Relaxed surfaces of ICu19Sn20 (R-3m)

Miller indices refer to the conventional cell with roughly a = 4.1 Å, c = 157.0 Å. A slab's termination, or an adsorbate's site, needn't be the most stable one. Unless it was free, the lattice is the bulk crystal's, which may come from another functional.

A (11-26) slab (95 Cu, 5 I and 100 Sn atoms), relaxed in r2SCAN+rVV10 with the first 84 atoms held:
200
Lattice="7.1171 0 0 2.3724 52.5049 0 0 0 26.1908" pbc="T T F"
Sn 3.559 24.042 10.949
Cu 1.186 25.288 11.047
I 2.372 51.54 11.047
Sn 5.931 26.533 11.145
Sn 2.372 1.446 11.236
Cu 8.303 27.78 11.243
Cu 4.745 2.674 11.333
Sn 3.559 29.03 11.341
Sn 7.117 3.891 11.428
Cu 8.303 30.273 11.439
Cu 4.745 5.174 11.529
Sn 5.931 31.516 11.536
Sn 2.372 6.416 11.627
Cu 8.303 32.765 11.634
Cu 4.745 7.677 11.726
Sn 3.559 34.01 11.732
Sn 7.117 8.913 11.823
Cu 8.303 35.257 11.83
Cu 4.745 10.173 11.922
Sn 5.931 36.504 11.928
Sn 2.372 11.417 12.019
Cu 8.303 37.747 12.025
Cu 4.745 12.667 12.117
Sn 3.559 38.997 12.123
Sn 7.117 13.911 12.215
Cu 8.303 40.242 12.221
Cu 4.745 15.158 12.313
Sn 5.931 41.501 12.32
Sn 2.372 16.405 12.411
Cu 8.303 42.738 12.417
Cu 4.745 17.649 12.508
Sn 3.559 43.999 12.516
Sn 7.117 18.898 12.606
Cu 8.303 45.24 12.613
Cu 4.745 20.142 12.704
Sn 5.931 46.524 12.714
Sn 2.372 21.385 12.802
Cu 8.303 47.741 12.81
Cu 4.745 22.635 12.9
Sn 3.559 48.968 12.906
Sn 7.117 23.882 12.998
Cu 4.745 25.127 13.095
I 5.931 51.379 13.095
Sn 2.372 26.372 13.193
Sn 5.931 1.286 13.285
Cu 4.745 27.619 13.291
Cu 1.186 2.513 13.381
Sn 7.117 28.869 13.389
Sn 3.559 3.73 13.477
Cu 4.745 30.112 13.487
Cu 1.186 5.014 13.577
Sn 2.372 31.355 13.584
Sn 5.931 6.255 13.675
Cu 4.745 32.605 13.682
Cu 1.186 7.516 13.774
Sn 7.117 33.849 13.78
Sn 3.559 8.752 13.871
Cu 4.745 35.096 13.878
Cu 1.186 10.012 13.97
Sn 2.372 36.343 13.976
Sn 5.931 11.257 14.067
Cu 4.745 37.587 14.074
Cu 1.186 12.506 14.166
Sn 7.117 38.837 14.172
Sn 3.559 13.75 14.263
Cu 4.745 40.081 14.269
Cu 1.186 14.997 14.361
Sn 2.372 41.341 14.368
Sn 5.931 16.244 14.459
Cu 4.745 42.577 14.465
Cu 1.186 17.488 14.557
Sn 7.117 43.838 14.564
Sn 3.559 18.738 14.655
Cu 4.745 45.079 14.662
Cu 1.186 19.981 14.752
Sn 5.931 21.224 14.85
Sn 2.372 46.363 14.762
Cu 1.186 22.474 14.948
Cu 4.745 47.58 14.858
Sn 3.559 23.721 15.046
Sn 7.117 48.808 14.954
Cu 1.186 24.966 15.144
I 2.372 51.219 15.144
Sn 5.931 26.211 15.241
Sn 7.139 4.627 7.316
Sn 2.804 1.777 7.477
Cu 5.043 3.091 7.51
Sn 2.32 6.752 7.508
Cu 4.698 5.555 7.56
Cu 4.711 8.011 7.741
Sn 7.081 9.269 7.746
Cu 4.731 10.495 7.937
Sn 2.384 11.757 7.945
Cu 4.735 12.982 8.14
Sn 7.088 14.209 8.147
Cu 4.75 15.47 8.342
Sn 2.411 16.738 8.347
Cu 4.756 17.962 8.533
Sn 7.097 19.219 8.54
Cu 4.754 20.453 8.732
Sn 2.415 21.713 8.738
I 5.764 51.721 8.784
Cu 4.761 22.941 8.913
Sn 7.096 24.195 8.933
Cu 4.752 25.436 9.094
Sn 2.415 26.69 9.139
Cu 1.146 2.903 9.166
Cu 4.751 27.934 9.288
Sn 7.086 29.192 9.328
Sn 6.033 1.546 9.383
Sn 3.522 4.109 9.42
Cu 4.742 30.427 9.483
Sn 2.401 31.673 9.52
Cu 1.2 5.36 9.556
Sn 5.985 6.623 9.581
Cu 1.195 7.854 9.665
Cu 4.743 32.918 9.679
Sn 7.083 34.164 9.718
Sn 3.501 9.105 9.775
Cu 1.183 10.343 9.882
Cu 4.741 35.412 9.876
Sn 2.403 36.67 9.914
Sn 5.982 11.58 9.961
Cu 1.183 12.828 10.086
Cu 4.746 37.907 10.071
Sn 7.085 39.162 10.107
Sn 3.498 14.072 10.162
Cu 1.185 15.32 10.263
Cu 4.738 40.405 10.267
Sn 2.39 41.654 10.284
Sn 5.991 16.568 10.357
Sn 7.155 44.152 10.446
Cu 1.188 17.812 10.471
Sn 3.506 19.056 10.546
Cu 4.765 42.894 10.454
Cu 4.774 45.357 10.639
Sn 2.364 46.465 10.607
Cu 1.195 20.305 10.661
Sn 6.002 21.555 10.748
Cu 4.635 47.805 10.814
Cu 1.211 22.805 10.862
Sn 6.921 49.07 11.098
Sn 2.568 1.184 15.093
Cu 8.279 27.449 15.329
Cu 4.855 2.449 15.377
Sn 3.487 28.698 15.443
Cu 8.295 29.949 15.53
Sn 7.126 3.789 15.584
Cu 4.715 4.897 15.552
Sn 5.983 31.198 15.645
Sn 2.335 6.102 15.745
Cu 4.725 7.36 15.737
Cu 8.302 32.442 15.72
Sn 3.498 33.686 15.834
Sn 7.1 8.599 15.907
Cu 4.751 9.848 15.924
Cu 8.304 34.933 15.928
Sn 5.991 36.182 16.029
Sn 2.404 11.092 16.084
Cu 4.743 12.347 16.12
Cu 8.307 37.425 16.105
Sn 3.508 38.674 16.23
Sn 7.087 13.584 16.277
Cu 4.748 14.842 16.315
Cu 8.307 39.911 16.308
Sn 5.989 41.149 16.416
Sn 2.406 16.09 16.473
Cu 4.747 17.335 16.512
Cu 8.295 42.4 16.525
Sn 3.504 43.631 16.609
Cu 8.29 44.894 16.635
Sn 7.088 18.581 16.671
Cu 4.747 19.827 16.708
Sn 5.968 46.145 16.77
Sn 3.457 48.708 16.808
Sn 2.403 21.062 16.863
Cu 4.738 22.319 16.903
Cu 8.343 47.35 17.025
Sn 7.074 23.563 17.052
Cu 4.737 24.818 17.097
Sn 2.393 26.059 17.258
Cu 4.729 27.313 17.278
I 6.098 51.037 17.407
Sn 7.075 28.541 17.452
Cu 4.735 29.801 17.458
Sn 2.393 31.035 17.651
Cu 4.734 32.292 17.658
Sn 7.079 33.516 17.844
Cu 4.739 34.784 17.849
Sn 2.402 36.044 18.044
Cu 4.755 37.272 18.051
Sn 7.105 38.497 18.245
Cu 4.759 39.759 18.253
Sn 2.408 40.985 18.445
Cu 4.778 42.243 18.45
Cu 4.792 44.699 18.63
Sn 7.169 43.502 18.682
Cu 4.446 47.163 18.68
Sn 6.686 48.477 18.714
Sn 2.35 45.627 18.874

A (11-23) slab (95 Cu, 5 I and 100 Sn atoms), relaxed in r2SCAN+rVV10 with the first 75 atoms held:
200
Lattice="7.1171 0 0 -1.1862 52.3842 0 0 0 24.4499" pbc="T T F"
Cu 1.186 30.907 10.321
Sn 5.931 32.153 10.37
Cu 1.186 33.405 10.419
Sn 3.559 34.653 10.468
Cu 1.186 35.902 10.517
Sn 5.931 37.152 10.566
Cu 1.186 38.398 10.615
Sn 3.559 39.651 10.664
Cu 1.186 40.898 10.713
Sn 5.931 42.161 10.762
Cu 1.186 43.4 10.811
Sn 3.559 44.664 10.861
Cu 1.186 45.909 10.91
Sn 5.931 47.195 10.96
Cu 1.186 48.415 11.008
Sn 3.559 49.645 11.056
Sn 2.372 2.094 11.246
I 5.931 52.062 11.151
Cu 4.745 3.325 11.294
Sn 0 4.545 11.342
Cu 4.745 5.831 11.393
Sn 2.372 7.076 11.441
Cu 4.745 8.339 11.491
Sn 0 9.578 11.54
Cu 4.745 10.841 11.589
Sn 2.372 12.088 11.638
Cu 4.745 13.341 11.687
Sn 0 14.587 11.736
Cu 4.745 15.838 11.785
Sn 2.372 17.087 11.834
Cu 4.745 18.335 11.883
Sn 0 19.587 11.932
Cu 4.745 20.833 11.981
Sn 2.372 22.079 12.03
Cu 4.745 23.332 12.079
Sn 0 24.581 12.129
Cu 4.745 25.829 12.178
Sn 2.372 27.078 12.227
Cu 4.745 28.327 12.276
Sn 0 29.58 12.325
Cu 4.745 30.826 12.374
Sn 2.372 32.072 12.423
Cu 4.745 33.324 12.472
Sn 0 34.572 12.521
Cu 4.745 35.821 12.57
Sn 2.372 37.071 12.619
Cu 4.745 38.318 12.668
Sn 0 39.571 12.717
Cu 4.745 40.818 12.766
Sn 2.372 42.081 12.815
Cu 4.745 43.32 12.864
Sn 0 44.583 12.914
Cu 4.745 45.828 12.962
Sn 2.372 47.114 13.013
Cu 4.745 48.334 13.061
Sn 0 49.565 13.109
I 2.372 51.981 13.204
Sn 5.931 2.014 13.299
Cu 1.186 3.244 13.347
Sn 3.559 4.464 13.395
Cu 1.186 5.75 13.446
Sn 5.931 6.995 13.494
Cu 1.186 8.259 13.544
Sn 3.559 9.498 13.593
Cu 1.186 10.76 13.642
Sn 5.931 12.008 13.691
Cu 1.186 13.26 13.74
Sn 3.559 14.507 13.789
Cu 1.186 15.757 13.838
Sn 5.931 17.006 13.887
Cu 1.186 18.254 13.936
Sn 3.559 19.506 13.985
Cu 1.186 20.752 14.034
Sn 5.931 21.998 14.083
Cu 1.186 23.251 14.132
Sn -0.027 5.089 7.215
Cu 4.897 3.661 7.294
Sn 2.297 7.266 7.307
Sn 2.698 2.314 7.419
Cu 4.667 6.096 7.396
Sn -0.036 9.775 7.448
Cu 4.7 8.541 7.497
Cu 4.729 11.016 7.599
Sn 2.381 12.267 7.554
Cu 4.734 13.504 7.701
Sn -0.029 14.732 7.657
Cu 4.749 15.994 7.804
Sn 2.405 17.247 7.76
Cu 4.745 18.491 7.897
Sn -0.035 19.75 7.861
Cu 4.741 20.991 7.999
Sn 2.401 22.246 7.956
Cu 4.743 23.487 8.097
Sn -0.033 24.741 8.055
Cu 4.74 25.984 8.197
Sn 2.401 27.242 8.152
Sn -0.033 29.736 8.249
Cu 4.747 28.48 8.289
Cu 4.736 30.974 8.376
Sn 2.401 32.231 8.351
Cu 4.741 33.478 8.461
Sn -0.043 34.733 8.456
Sn 2.405 37.255 8.547
Cu 4.736 35.983 8.559
Sn -0.014 39.74 8.63
Cu 4.757 38.486 8.657
Sn 2.389 42.226 8.716
I 2.239 52.093 8.712
Cu 4.745 40.981 8.753
Cu 4.761 43.473 8.842
Sn 0.054 44.716 8.777
Cu 4.804 45.939 8.932
Sn 2.404 47.052 8.891
Cu 4.647 48.414 9.033
Cu 1.134 3.467 9.137
Sn 5.929 2.26 9.22
Sn 3.516 4.68 9.32
Sn -0.224 49.766 9.324
Cu 1.188 5.939 9.401
Sn 5.973 7.202 9.383
Cu 1.186 8.435 9.431
Sn 3.492 9.694 9.49
Cu 1.176 10.933 9.545
Sn 5.981 12.174 9.573
Cu 1.181 13.424 9.65
Sn 3.496 14.669 9.679
Cu 1.183 15.919 9.735
Sn 5.988 17.17 9.773
Cu 1.185 18.416 9.836
Sn 3.502 19.662 9.87
Cu 1.188 20.913 9.935
Sn 5.989 22.163 9.969
Cu 1.184 23.411 10.036
Sn 3.499 24.659 10.07
Cu 1.187 25.91 10.131
Sn 5.988 27.157 10.165
Cu 1.181 28.409 10.231
Sn 3.5 29.652 10.262
Sn 3.498 24.502 14.19
Cu 1.181 25.749 14.226
Sn 5.987 27 14.287
Cu 1.187 28.247 14.317
Sn 3.5 29.497 14.385
Cu 1.183 30.746 14.421
Sn 5.988 31.998 14.486
Cu 1.186 33.245 14.52
Sn 3.5 34.488 14.582
Cu 1.188 35.742 14.619
Sn 5.992 36.994 14.678
Cu 1.193 38.239 14.704
Sn 3.509 39.493 14.783
Cu 1.196 40.735 14.818
Sn 6.005 41.988 14.872
Cu 1.206 43.238 14.917
Sn 2.57 1.856 15.032
Sn 3.535 44.484 14.98
Cu 1.206 45.726 14.983
Sn 5.982 46.943 14.991
Cu 1.21 48.187 15.169
Sn 3.536 49.352 15.201
Cu 4.816 3.229 15.325
Sn -0.045 4.581 15.444
Cu 4.689 5.712 15.421
Cu 4.729 8.184 15.51
Sn 2.332 6.945 15.565
Sn -0.017 9.425 15.634
Cu 4.75 10.677 15.599
I -1.134 51.983 15.572
Sn 2.404 11.924 15.714
Cu 4.742 13.178 15.7
Sn -0.031 14.417 15.805
Cu 4.749 15.678 15.797
Sn 2.407 16.93 15.905
Cu 4.746 18.179 15.896
Sn -0.033 19.431 16.002
Cu 4.742 20.679 15.993
Sn 2.395 21.916 16.11
Cu 4.728 23.18 16.075
Sn -0.042 24.417 16.199
Cu 4.739 25.678 16.161
Sn 2.395 26.923 16.304
Cu 4.74 28.172 16.259
Sn -0.031 29.408 16.398
Cu 4.749 30.669 16.356
Sn 2.408 31.909 16.493
Cu 4.745 33.169 16.459
Sn -0.036 34.415 16.595
Cu 4.737 35.668 16.55
Sn 2.399 36.93 16.697
Cu 4.752 38.161 16.654
Sn -0.012 39.393 16.798
Cu 4.765 40.655 16.754
Sn 2.416 41.893 16.911
Cu 4.784 43.144 16.862
Sn -0.098 49.546 16.932
Sn 0.062 44.387 17.027
Cu 4.844 45.616 16.965
Sn 2.49 46.734 17.107
Cu 4.829 48.081 17.093
I 1.891 51.01 18.303

A (11-20) slab (95 Cu, 5 I and 100 Sn atoms), relaxed in r2SCAN+rVV10:
200
Lattice="7.1171 0 0 2.3724 52.3439 0 0 0 22.4981" pbc="T T F"
Sn 7.187 5.193 7.126
Sn 2.39 7.415 7.133
Sn 7.099 44.928 7.133
Sn 2.302 47.151 7.126
I 0 0 7.152
Cu 4.774 6.252 7.25
Sn 7.123 9.98 7.155
Cu 4.77 11.213 7.243
Sn 2.422 12.481 7.152
Sn 7.13 14.919 7.164
Sn 2.432 17.444 7.168
Sn 7.11 19.942 7.167
Sn 2.41 22.43 7.167
Sn 7.094 24.927 7.168
Sn 2.396 27.417 7.168
Sn 7.079 29.913 7.167
Sn 2.379 32.402 7.167
Sn 7.057 34.9 7.168
Sn 2.36 37.425 7.164
Sn 7.067 39.863 7.152
Cu 4.72 41.131 7.243
Sn 2.367 42.364 7.155
Cu 4.715 46.092 7.25
Cu 4.94 3.802 7.312
Cu 4.765 8.717 7.259
Cu 4.776 13.702 7.257
Cu 4.784 16.191 7.259
Cu 4.772 18.687 7.259
Cu 4.759 21.183 7.26
Cu 4.752 23.676 7.261
Cu 4.745 26.172 7.261
Cu 4.737 28.667 7.261
Cu 4.73 31.161 7.26
Cu 4.718 33.657 7.259
Cu 4.706 36.152 7.259
Cu 4.714 38.642 7.257
Cu 4.725 43.627 7.259
Cu 4.549 48.542 7.312
Sn 2.703 2.431 7.441
Sn 6.787 49.913 7.441
I 3.559 0 9.142
Cu 1.251 3.743 9.113
Cu 8.238 48.601 9.113
Sn 6.136 2.411 9.161
Sn 3.593 4.978 9.234
Sn 6.05 7.473 9.184
Cu 1.249 8.713 9.17
Sn 3.555 9.973 9.189
Cu 1.234 11.211 9.193
Sn 6.028 12.448 9.176
Cu 1.223 13.699 9.217
Sn 3.535 14.945 9.188
Cu 1.214 16.192 9.192
Sn 6.012 17.441 9.187
Cu 1.207 18.687 9.198
Sn 3.522 19.933 9.185
Cu 1.203 21.181 9.203
Sn 6 22.428 9.186
Cu 1.194 23.677 9.2
Sn 3.503 24.926 9.185
Cu 1.186 26.172 9.204
Sn 5.986 27.418 9.185
Cu 8.296 28.667 9.2
Sn 3.489 29.916 9.186
Cu 8.287 31.162 9.203
Sn 5.968 32.411 9.185
Cu 8.282 33.657 9.198
Sn 3.477 34.903 9.187
Cu 8.276 36.152 9.192
Sn 5.955 37.399 9.188
Cu 8.267 38.645 9.217
Sn 3.462 39.896 9.176
Cu 8.256 41.133 9.193
Sn 5.935 42.371 9.189
Cu 8.241 43.631 9.17
Sn 3.44 44.871 9.184
Sn 5.897 47.366 9.234
Sn 3.353 49.932 9.161
Cu 1.258 6.22 9.277
Cu 8.231 46.123 9.277
I 0 0 11.249
Sn 2.428 2.549 11.249
Cu 4.853 3.669 11.249
Sn 7.224 4.852 11.249
Cu 4.864 6.191 11.249
Sn 2.45 7.48 11.249
Cu 4.801 8.704 11.249
Sn 7.188 9.932 11.249
Cu 4.813 11.202 11.249
Sn 2.423 12.435 11.249
Cu 4.785 13.697 11.249
Sn 7.15 14.954 11.249
Cu 4.773 16.192 11.249
Sn 2.394 17.44 11.249
Cu 4.765 18.688 11.249
Sn 7.135 19.932 11.249
Cu 4.759 21.183 11.249
Sn 2.383 22.433 11.249
Cu 4.752 23.678 11.249
Sn 7.12 24.92 11.249
Cu 4.745 26.172 11.249
Sn 2.369 27.424 11.249
Cu 4.738 28.665 11.249
Sn 7.106 29.911 11.249
Cu 4.731 31.161 11.249
Sn 2.355 32.412 11.249
Cu 4.724 33.656 11.249
Sn 7.096 34.903 11.249
Cu 4.716 36.152 11.249
Sn 2.34 37.39 11.249
Cu 4.705 38.647 11.249
Sn 7.066 39.909 11.249
Cu 4.676 41.142 11.249
Sn 2.302 42.411 11.249
Cu 4.688 43.64 11.249
Sn 7.039 44.864 11.249
Cu 4.625 46.153 11.249
Sn 2.266 47.492 11.249
Cu 4.636 48.675 11.249
Sn 7.061 49.795 11.249
Cu 1.258 6.22 13.221
Cu 8.231 46.123 13.221
Sn 6.136 2.411 13.337
Sn 3.593 4.978 13.264
Sn 6.05 7.473 13.314
Cu 1.249 8.713 13.328
Sn 3.555 9.973 13.309
Cu 1.234 11.211 13.305
Sn 6.028 12.448 13.322
Cu 1.223 13.699 13.281
Sn 3.535 14.945 13.31
Cu 1.214 16.192 13.306
Sn 6.012 17.441 13.311
Cu 1.207 18.687 13.3
Sn 3.522 19.933 13.313
Cu 1.203 21.181 13.295
Sn 6 22.428 13.312
Cu 1.194 23.677 13.298
Sn 3.503 24.926 13.313
Cu 1.186 26.172 13.295
Sn 5.986 27.418 13.313
Cu 8.296 28.667 13.298
Sn 3.489 29.916 13.312
Cu 8.287 31.162 13.295
Sn 5.968 32.411 13.313
Cu 8.282 33.657 13.3
Sn 3.477 34.903 13.311
Cu 8.276 36.152 13.306
Sn 5.955 37.399 13.31
Cu 8.267 38.645 13.281
Sn 3.462 39.896 13.322
Cu 8.256 41.133 13.305
Sn 5.935 42.371 13.309
Cu 8.241 43.631 13.328
Sn 3.44 44.871 13.314
Sn 5.897 47.366 13.264
Sn 3.353 49.932 13.337
I 3.559 0 13.356
Cu 1.251 3.743 13.385
Cu 8.238 48.601 13.385
Sn 2.703 2.431 15.058
Sn 6.787 49.913 15.058
Cu 4.94 3.802 15.186
Cu 4.774 6.252 15.248
Cu 4.765 8.717 15.239
Cu 4.776 13.702 15.241
Cu 4.784 16.191 15.239
Cu 4.772 18.687 15.24
Cu 4.759 21.183 15.238
Cu 4.752 23.676 15.237
Cu 4.745 26.172 15.238
Cu 4.737 28.667 15.237
Cu 4.73 31.161 15.238
Cu 4.718 33.657 15.24
Cu 4.706 36.152 15.239
Cu 4.714 38.642 15.241
Cu 4.725 43.627 15.239
Cu 4.715 46.092 15.248
Cu 4.549 48.542 15.186
I 0 0 15.346
Sn 7.123 9.98 15.343
Cu 4.77 11.213 15.255
Sn 2.422 12.481 15.346
Sn 7.13 14.919 15.335
Sn 2.432 17.444 15.33
Sn 7.11 19.942 15.331
Sn 2.41 22.43 15.332
Sn 7.094 24.927 15.33
Sn 2.396 27.417 15.33
Sn 7.079 29.913 15.332
Sn 2.379 32.402 15.331
Sn 7.057 34.9 15.33
Sn 2.36 37.425 15.335
Sn 7.067 39.863 15.346
Cu 4.72 41.131 15.255
Sn 2.367 42.364 15.343
Sn 7.187 5.193 15.372
Sn 2.39 7.415 15.365
Sn 7.099 44.928 15.365
Sn 2.302 47.151 15.372
